Relaxed structures from a DFT study of the step H2O(g) → OH* + H* (at the two atoms of one dimer (bare Ge and bare Ge)) on otherwise H-covered Si(001)-2×1

They can include metastable forms, forms that only their symmetry keeps from distorting, and reference structures, such as a clean host or a free molecule. Many lattices were held, and may come from another functional. Learned potentials proposed many of the starting structures, and made any amorphous part.

A slab (2 Ge, 48 H, 1 O and 110 Si atoms), relaxed in r2SCAN+rVV10 with the first 64 atoms held:
161
Lattice="15.3748 0 0 0 15.3748 0 0 0 21" pbc="T T F"
H 1.922 0.789 4.75
H 5.766 0.789 4.75
H 9.609 0.789 4.75
H 13.453 0.789 4.75
H 1.922 3.055 4.75
H 5.766 3.055 4.75
H 9.609 3.055 4.75
H 13.453 3.055 4.75
H 1.922 4.633 4.75
H 5.766 4.633 4.75
H 9.609 4.633 4.75
H 13.453 4.633 4.75
H 1.922 6.899 4.75
H 5.766 6.899 4.75
H 9.609 6.899 4.75
H 13.453 6.899 4.75
H 1.922 8.476 4.75
H 5.766 8.476 4.75
H 9.609 8.476 4.75
H 13.453 8.476 4.75
H 1.922 10.742 4.75
H 5.766 10.742 4.75
H 9.609 10.742 4.75
H 13.453 10.742 4.75
H 1.922 12.32 4.75
H 5.766 12.32 4.75
H 9.609 12.32 4.75
H 13.453 12.32 4.75
H 1.922 14.586 4.75
H 5.766 14.586 4.75
H 9.609 14.586 4.75
H 13.453 14.586 4.75
Si 1.922 1.922 5.718
Si 5.766 1.922 5.718
Si 9.609 1.922 5.718
Si 13.453 1.922 5.718
Si 1.922 5.766 5.718
Si 5.766 5.766 5.718
Si 9.609 5.766 5.718
Si 13.453 5.766 5.718
Si 1.922 9.609 5.718
Si 5.766 9.609 5.718
Si 9.609 9.609 5.718
Si 13.453 9.609 5.718
Si 1.922 13.453 5.718
Si 5.766 13.453 5.718
Si 9.609 13.453 5.718
Si 13.453 13.453 5.718
Si 0 1.922 7.077
Si 3.844 1.922 7.077
Si 7.687 1.922 7.077
Si 11.531 1.922 7.077
Si 0 5.766 7.077
Si 3.844 5.766 7.077
Si 7.687 5.766 7.077
Si 11.531 5.766 7.077
Si 0 9.609 7.077
Si 3.844 9.609 7.077
Si 7.687 9.609 7.077
Si 11.531 9.609 7.077
Si 0 13.453 7.077
Si 3.844 13.453 7.077
Si 7.687 13.453 7.077
Si 11.531 13.453 7.077
Si 3.876 0 8.433
Si 7.654 0 8.432
Si 11.565 0 8.432
Si 15.343 0 8.432
Si 3.873 3.842 8.43
Si 7.655 3.844 8.433
Si 11.563 3.844 8.433
Si 15.343 3.843 8.431
Si 3.877 7.687 8.434
Si 7.657 7.687 8.436
Si 11.562 7.687 8.437
Si 15.341 7.688 8.434
Si 3.874 11.532 8.43
Si 7.655 11.531 8.434
Si 11.563 11.531 8.434
Si 15.343 11.532 8.431
Si 1.922 0 9.706
Si 9.609 -0.001 9.703
Si 1.922 3.843 9.705
Si 9.609 3.847 9.709
Si 1.922 7.688 9.706
Si 9.609 7.689 9.716
Si 1.922 11.531 9.706
Si 9.609 11.528 9.71
Si 5.765 -0.001 9.873
Si 13.454 -0.001 9.872
Si 5.761 3.839 9.866
Si 13.456 3.841 9.869
Si 5.768 7.688 9.876
Si 13.452 7.688 9.877
Si 5.762 11.535 9.868
Si 13.455 11.534 9.87
Si 1.922 1.922 11.019
Si 9.609 1.921 11.018
Si 1.922 5.765 11.019
Si 9.614 5.766 11.032
Si 1.923 9.61 11.021
Si 9.613 9.61 11.035
Si 1.922 13.453 11.02
Si 9.61 13.454 11.019
Si 5.763 1.921 11.273
Si 13.456 1.921 11.272
Si 5.755 5.756 11.266
Si 13.46 5.759 11.271
Si 5.757 9.617 11.269
Si 13.458 9.616 11.273
Si 5.765 13.453 11.275
Si 13.455 13.454 11.273
Si 0.111 1.921 12.513
Si 3.733 1.921 12.513
Si 7.796 1.912 12.509
Si 11.423 1.914 12.508
Si 7.78 5.724 12.501
Si 11.437 5.742 12.515
Si 0.112 5.765 12.513
Si 3.732 5.765 12.513
Si 0.112 9.61 12.513
Si 3.733 9.61 12.516
Si 11.435 9.635 12.518
Si 7.781 9.655 12.507
Si 0.111 13.452 12.513
Si 3.734 13.452 12.513
Si 7.798 13.458 12.511
Si 11.423 13.458 12.51
Si 0.718 -0.001 13.731
Si 3.126 -0.001 13.731
Si 10.814 -0.001 13.729
Si 0.718 3.843 13.731
Si 3.126 3.843 13.731
Si 8.411 3.824 13.73
Si 10.818 3.829 13.732
Si 0.721 7.687 13.73
Si 3.13 7.687 13.734
Ge 8.362 7.694 13.744
Si 0.719 11.531 13.733
Si 3.126 11.532 13.734
Si 10.816 11.546 13.738
Si 8.407 11.551 13.745
Si 8.407 15.373 13.73
Ge 10.87 7.687 13.783
H 0.184 0 15.124
H 3.66 0.001 15.124
H 7.87 0 15.123
H 11.351 0.001 15.122
H 0.183 3.842 15.124
H 3.661 3.843 15.124
H 7.874 3.832 15.125
H 11.349 3.827 15.127
H 0.184 7.686 15.123
H 3.663 7.686 15.127
H 0.182 11.532 15.125
H 3.661 11.533 15.127
H 7.867 11.553 15.134
H 11.355 11.55 15.13
H 11.415 7.686 15.221
O 7.621 7.806 15.388
H 7.744 6.989 15.883

A slab (2 Ge, 48 H, 1 O and 110 Si atoms), relaxed in rev-vdW-DF2 with the first 64 atoms held:
161
Lattice="15.3748 0 0 0 15.3748 0 0 0 21" pbc="T T F"
H 1.922 0.789 4.75
H 5.766 0.789 4.75
H 9.609 0.789 4.75
H 13.453 0.789 4.75
H 1.922 3.055 4.75
H 5.766 3.055 4.75
H 9.609 3.055 4.75
H 13.453 3.055 4.75
H 1.922 4.633 4.75
H 5.766 4.633 4.75
H 9.609 4.633 4.75
H 13.453 4.633 4.75
H 1.922 6.899 4.75
H 5.766 6.899 4.75
H 9.609 6.899 4.75
H 13.453 6.899 4.75
H 1.922 8.476 4.75
H 5.766 8.476 4.75
H 9.609 8.476 4.75
H 13.453 8.476 4.75
H 1.922 10.742 4.75
H 5.766 10.742 4.75
H 9.609 10.742 4.75
H 13.453 10.742 4.75
H 1.922 12.32 4.75
H 5.766 12.32 4.75
H 9.609 12.32 4.75
H 13.453 12.32 4.75
H 1.922 14.586 4.75
H 5.766 14.586 4.75
H 9.609 14.586 4.75
H 13.453 14.586 4.75
Si 1.922 1.922 5.718
Si 5.766 1.922 5.718
Si 9.609 1.922 5.718
Si 13.453 1.922 5.718
Si 1.922 5.766 5.718
Si 5.766 5.766 5.718
Si 9.609 5.766 5.718
Si 13.453 5.766 5.718
Si 1.922 9.609 5.718
Si 5.766 9.609 5.718
Si 9.609 9.609 5.718
Si 13.453 9.609 5.718
Si 1.922 13.453 5.718
Si 5.766 13.453 5.718
Si 9.609 13.453 5.718
Si 13.453 13.453 5.718
Si 0 1.922 7.077
Si 3.844 1.922 7.077
Si 7.687 1.922 7.077
Si 11.531 1.922 7.077
Si 0 5.766 7.077
Si 3.844 5.766 7.077
Si 7.687 5.766 7.077
Si 11.531 5.766 7.077
Si 0 9.609 7.077
Si 3.844 9.609 7.077
Si 7.687 9.609 7.077
Si 11.531 9.609 7.077
Si 0 13.453 7.077
Si 3.844 13.453 7.077
Si 7.687 13.453 7.077
Si 11.531 13.453 7.077
Si 3.876 0 8.444
Si 7.654 0 8.443
Si 11.565 0 8.443
Si 15.344 0 8.444
Si 3.873 3.842 8.441
Si 7.656 3.844 8.445
Si 11.563 3.844 8.444
Si 15.344 3.843 8.442
Si 3.877 7.687 8.446
Si 7.657 7.687 8.447
Si 11.562 7.687 8.448
Si 15.341 7.688 8.446
Si 3.873 11.532 8.442
Si 7.656 11.531 8.445
Si 11.563 11.531 8.445
Si 15.344 11.532 8.443
Si 1.922 0 9.729
Si 9.61 0 9.724
Si 1.921 3.843 9.729
Si 9.61 3.848 9.732
Si 1.922 7.688 9.729
Si 9.609 7.688 9.738
Si 1.922 11.531 9.729
Si 9.61 11.527 9.733
Si 5.765 -0.001 9.892
Si 13.455 0 9.891
Si 5.761 3.838 9.885
Si 13.456 3.84 9.888
Si 5.768 7.688 9.895
Si 13.452 7.688 9.897
Si 5.761 11.536 9.887
Si 13.456 11.534 9.889
Si 9.61 1.921 11.05
Si 1.922 1.922 11.053
Si 1.923 5.765 11.053
Si 9.615 5.767 11.067
Si 1.924 9.61 11.054
Si 9.614 9.609 11.069
Si 1.922 13.453 11.054
Si 9.61 13.454 11.05
Si 5.763 1.921 11.3
Si 13.456 1.921 11.3
Si 5.755 5.756 11.293
Si 13.461 5.758 11.298
Si 5.756 9.618 11.296
Si 13.46 9.617 11.3
Si 5.764 13.453 11.301
Si 13.455 13.454 11.3
Si 7.793 1.911 12.548
Si 11.426 1.914 12.548
Si 7.777 5.722 12.541
Si 7.777 9.659 12.547
Si 7.795 13.459 12.549
Si 11.425 13.459 12.548
Si 0.108 1.921 12.553
Si 3.736 1.921 12.553
Si 11.441 5.741 12.557
Si 0.11 5.765 12.553
Si 3.735 5.765 12.554
Si 0.11 9.61 12.553
Si 3.736 9.61 12.556
Si 11.44 9.637 12.559
Si 0.107 13.452 12.554
Si 3.737 13.452 12.554
Si 0.714 0 13.783
Si 3.131 -0.001 13.783
Si 10.818 -0.001 13.781
Si 0.714 3.843 13.783
Si 3.131 3.843 13.783
Si 8.406 3.821 13.782
Si 10.823 3.827 13.784
Si 0.718 7.687 13.782
Si 3.135 7.687 13.787
Ge 8.354 7.696 13.801
Ge 10.882 7.687 13.843
Si 0.715 11.532 13.784
Si 3.131 11.532 13.786
Si 10.82 11.549 13.79
Si 8.403 11.555 13.796
Si 8.402 15.373 13.781
H 0.168 0 15.186
H 3.677 0.001 15.186
H 7.854 0 15.183
H 11.366 0.001 15.183
H 0.167 3.843 15.186
H 3.678 3.843 15.186
H 7.858 3.829 15.186
H 11.364 3.824 15.189
H 0.169 7.686 15.183
H 3.679 7.686 15.189
H 0.166 11.531 15.186
H 3.678 11.534 15.188
H 7.851 11.558 15.195
H 11.37 11.554 15.19
H 11.445 7.685 15.291
O 7.579 7.822 15.447
H 7.71 7.005 15.96

A slab (2 Ge, 48 H, 1 O and 110 Si atoms), relaxed in PBEsol with the first 64 atoms held:
161
Lattice="15.3748 0 0 0 15.3748 0 0 0 21" pbc="T T F"
H 1.922 0.789 4.75
H 5.766 0.789 4.75
H 9.609 0.789 4.75
H 13.453 0.789 4.75
H 1.922 3.055 4.75
H 5.766 3.055 4.75
H 9.609 3.055 4.75
H 13.453 3.055 4.75
H 1.922 4.633 4.75
H 5.766 4.633 4.75
H 9.609 4.633 4.75
H 13.453 4.633 4.75
H 1.922 6.899 4.75
H 5.766 6.899 4.75
H 9.609 6.899 4.75
H 13.453 6.899 4.75
H 1.922 8.476 4.75
H 5.766 8.476 4.75
H 9.609 8.476 4.75
H 13.453 8.476 4.75
H 1.922 10.742 4.75
H 5.766 10.742 4.75
H 9.609 10.742 4.75
H 13.453 10.742 4.75
H 1.922 12.32 4.75
H 5.766 12.32 4.75
H 9.609 12.32 4.75
H 13.453 12.32 4.75
H 1.922 14.586 4.75
H 5.766 14.586 4.75
H 9.609 14.586 4.75
H 13.453 14.586 4.75
Si 1.922 1.922 5.718
Si 5.766 1.922 5.718
Si 9.609 1.922 5.718
Si 13.453 1.922 5.718
Si 1.922 5.766 5.718
Si 5.766 5.766 5.718
Si 9.609 5.766 5.718
Si 13.453 5.766 5.718
Si 1.922 9.609 5.718
Si 5.766 9.609 5.718
Si 9.609 9.609 5.718
Si 13.453 9.609 5.718
Si 1.922 13.453 5.718
Si 5.766 13.453 5.718
Si 9.609 13.453 5.718
Si 13.453 13.453 5.718
Si 0 1.922 7.077
Si 3.844 1.922 7.077
Si 7.687 1.922 7.077
Si 11.531 1.922 7.077
Si 0 5.766 7.077
Si 3.844 5.766 7.077
Si 7.687 5.766 7.077
Si 11.531 5.766 7.077
Si 0 9.609 7.077
Si 3.844 9.609 7.077
Si 7.687 9.609 7.077
Si 11.531 9.609 7.077
Si 0 13.453 7.077
Si 3.844 13.453 7.077
Si 7.687 13.453 7.077
Si 11.531 13.453 7.077
Si 3.878 0 8.432
Si 7.652 0 8.431
Si 11.567 0 8.431
Si 15.341 0 8.431
Si 3.875 3.842 8.429
Si 7.653 3.844 8.433
Si 11.564 3.844 8.433
Si 15.341 3.843 8.43
Si 3.879 7.687 8.434
Si 7.655 7.687 8.435
Si 11.564 7.687 8.436
Si 15.339 7.688 8.434
Si 3.876 11.532 8.43
Si 7.653 11.531 8.433
Si 11.564 11.531 8.433
Si 15.341 11.532 8.43
Si 1.922 0 9.703
Si 9.609 0 9.7
Si 1.921 3.844 9.703
Si 9.609 3.848 9.708
Si 1.922 7.688 9.703
Si 9.609 7.689 9.714
Si 1.921 11.531 9.703
Si 9.609 11.527 9.708
Si 5.765 -0.001 9.872
Si 13.454 0 9.872
Si 5.761 3.839 9.866
Si 13.455 3.841 9.869
Si 5.768 7.688 9.876
Si 13.452 7.688 9.877
Si 5.762 11.535 9.868
Si 13.455 11.534 9.87
Si 1.922 1.922 11.018
Si 9.609 1.921 11.017
Si 1.922 5.765 11.018
Si 9.614 5.767 11.033
Si 1.923 9.61 11.019
Si 9.613 9.609 11.035
Si 1.922 13.453 11.019
Si 9.61 13.454 11.017
Si 5.763 1.921 11.27
Si 13.456 1.921 11.27
Si 5.755 5.756 11.264
Si 13.459 5.759 11.269
Si 5.756 9.617 11.268
Si 13.458 9.616 11.271
Si 5.764 13.454 11.271
Si 13.455 13.454 11.27
Si 0.11 1.922 12.509
Si 3.734 1.921 12.51
Si 7.795 1.911 12.505
Si 11.424 1.914 12.504
Si 7.779 5.725 12.501
Si 11.437 5.744 12.513
Si 0.111 5.765 12.509
Si 3.732 5.765 12.51
Si 0.111 9.61 12.509
Si 3.732 9.61 12.512
Si 11.436 9.634 12.516
Si 7.78 9.657 12.507
Si 0.109 13.453 12.509
Si 3.734 13.453 12.51
Si 7.797 13.459 12.506
Si 11.424 13.459 12.505
Si 0.722 0 13.724
Si 3.122 0 13.724
Si 8.41 -0.001 13.724
Si 10.81 -0.001 13.723
Si 0.722 3.843 13.724
Si 3.122 3.843 13.724
Si 8.415 3.822 13.722
Si 10.815 3.828 13.725
Si 0.724 7.688 13.723
Si 3.124 7.687 13.727
Ge 8.364 7.696 13.746
Si 0.722 11.532 13.725
Si 3.122 11.532 13.726
Si 10.812 11.548 13.73
Si 8.412 11.555 13.737
Ge 10.868 7.687 13.778
H 0.188 0 15.132
H 3.656 0.001 15.132
H 7.874 0 15.131
H 11.346 0.001 15.13
H 0.187 3.843 15.133
H 3.656 3.843 15.132
H 7.88 3.828 15.132
H 11.344 3.825 15.135
H 0.187 7.686 15.131
H 3.658 7.687 15.134
H 0.186 11.532 15.132
H 3.657 11.534 15.134
H 7.872 11.557 15.141
H 11.35 11.553 15.137
H 11.412 7.686 15.225
O 7.632 7.808 15.394
H 7.759 6.975 15.882
